Relaxed structures: AlAs0.9375P0.0625/Al0.1875Ga0.8125As on GaAs0.75P0.25(001)

Each layer is strained to the substrate's lattice, and an alloy is one quasirandom cell.

Bulk AlAs0.9375P0.0625, strained in its (001) plane (AlAs0.9375P0.0625), relaxed in r2SCAN+rVV10:
{"group": "P-4m2", "cell": {"a": 7.915, "c": 11.412}, "sites": [["Al", "4j", 0, 0.2447, 0.6218], ["Al", "4j", 0, 0.25, 0.1252], ["Al", "4k", 0.2492, 0.5, 0.874], ["Al", "4k", 0.2497, 0.5, 0.375], ["As", "1a", 0, 0, 0], ["As", "1b", 0.5, 0.5, 0], ["As", "1c", 0.5, 0.5, 0.5], ["As", "2g", 0, 0.5, 0.5002], ["As", "2g", 0, 0.5, 0], ["As", "8l", 0.2488, 0.2492, 0.7489], ["P", "1d", 0, 0, 0.5]]}

Bulk Al0.1875Ga0.8125As, strained in its (001) plane (Al0.1875Ga0.8125As), relaxed in r2SCAN+rVV10:
{"group": "Pmm2", "cell": {"a": 7.915, "b": 7.915, "c": 11.407}, "sites": [["Al", "1c", 0.5, 0, 0.0625], ["Al", "1c", 0.5, 0, 0.562], ["Al", "1d", 0.5, 0.5, 0.562], ["As", "2e", 0.2501, 0, 0.1874], ["As", "2e", 0.2503, 0, 0.6876], ["As", "2f", 0.2499, 0.5, 0.1874], ["As", "2f", 0.2502, 0.5, 0.6874], ["As", "2g", 0, 0.25, 0.9378], ["As", "2g", 0, 0.2501, 0.4377], ["As", "2h", 0.5, 0.2498, 0.9374], ["As", "2h", 0.5, 0.25, 0.4374], ["Ga", "1a", 0, 0, 0.0628], ["Ga", "1a", 0, 0, 0.5629], ["Ga", "1b", 0, 0.5, 0.0625], ["Ga", "1b", 0, 0.5, 0.5629], ["Ga", "1d", 0.5, 0.5, 0.0622], ["Ga", "4i", 0.2495, 0.2502, 0.8126], ["Ga", "4i", 0.2496, 0.25, 0.3124]]}

A superlattice of the two layers (28 Al, 47 As, 20 Ga and 1 P atoms), relaxed in r2SCAN:
96
Lattice="7.9154 0 0 0 7.9154 0 0 0 34.229" pbc="T T T"
Al 0 0.001 0.708
Al 3.958 -0.001 0.709
Al 0 3.957 0.708
Al 3.958 3.958 0.71
As 1.978 0.002 2.139
As 5.938 0.002 2.139
As 1.977 3.956 2.139
As 5.938 3.956 2.139
Al 1.975 1.979 3.573
Al 5.941 1.979 3.573
Al 1.978 5.937 3.566
Al 5.938 5.937 3.566
As 0 1.979 5.015
As 3.958 1.979 4.996
As 0 5.937 4.996
As 3.958 5.936 4.992
Al 0 3.968 6.438
Al 3.958 3.959 6.422
Al 0 7.905 6.438
Al 3.958 7.914 6.422
As 1.987 3.968 7.86
As 5.929 3.968 7.86
As 1.987 7.905 7.86
As 5.929 7.905 7.86
Al 1.981 1.979 9.271
Al 5.934 1.979 9.271
Al 2.021 5.937 9.31
Al 5.894 5.937 9.31
As 0 1.979 10.697
As 3.958 1.978 10.699
As 0 5.937 10.695
P 3.958 5.937 10.696
Al 0 3.96 12.123
Al 3.958 4.001 12.082
Al 0 7.913 12.123
Al 3.958 7.872 12.084
As 1.991 3.966 13.533
As 5.925 3.966 13.533
As 1.989 7.907 13.535
As 5.926 7.907 13.535
Al 1.989 1.981 14.956
Al 5.926 1.981 14.956
Al 1.979 5.935 14.972
Al 5.936 5.935 14.972
As 0 1.976 16.375
As 3.958 1.979 16.395
As 0 5.94 16.396
As 3.958 5.937 16.398
Al 0 0.005 17.817
Ga 3.958 0.001 17.829
Ga 0 3.953 17.818
Ga 3.958 3.957 17.825
As 1.975 0.002 19.248
As 5.94 0.002 19.248
As 1.978 3.956 19.248
As 5.937 3.956 19.248
Ga 1.981 1.978 20.676
Ga 5.934 1.978 20.676
Ga 1.98 5.937 20.672
Ga 5.935 5.937 20.672
As 0 1.979 22.102
As 3.958 1.98 22.104
As 0 5.937 22.101
As 3.958 5.936 22.101
Al 0 0 23.523
Ga 3.958 -0.001 23.531
Al 0 3.958 23.522
Ga 3.958 3.958 23.531
As 1.976 0 24.954
As 5.94 0 24.954
As 1.977 3.958 24.952
As 5.939 3.958 24.952
Ga 1.983 1.98 26.381
Ga 5.933 1.98 26.381
Ga 1.982 5.935 26.381
Ga 5.933 5.935 26.381
As 0 1.976 27.804
As 3.958 1.979 27.81
As 0 5.939 27.805
As 3.958 5.937 27.81
Al 0 0 29.23
Ga 3.958 0 29.237
Ga 0 3.957 29.227
Ga 3.958 3.958 29.233
As 1.976 0.001 30.657
As 5.939 0 30.657
As 1.978 3.957 30.656
As 5.937 3.957 30.656
Ga 1.981 1.979 32.084
Ga 5.934 1.979 32.084
Ga 1.978 5.936 32.081
Ga 5.937 5.936 32.081
As 0 1.979 33.511
As 3.958 1.98 33.515
As 0 5.936 33.513
As 3.958 5.935 33.513
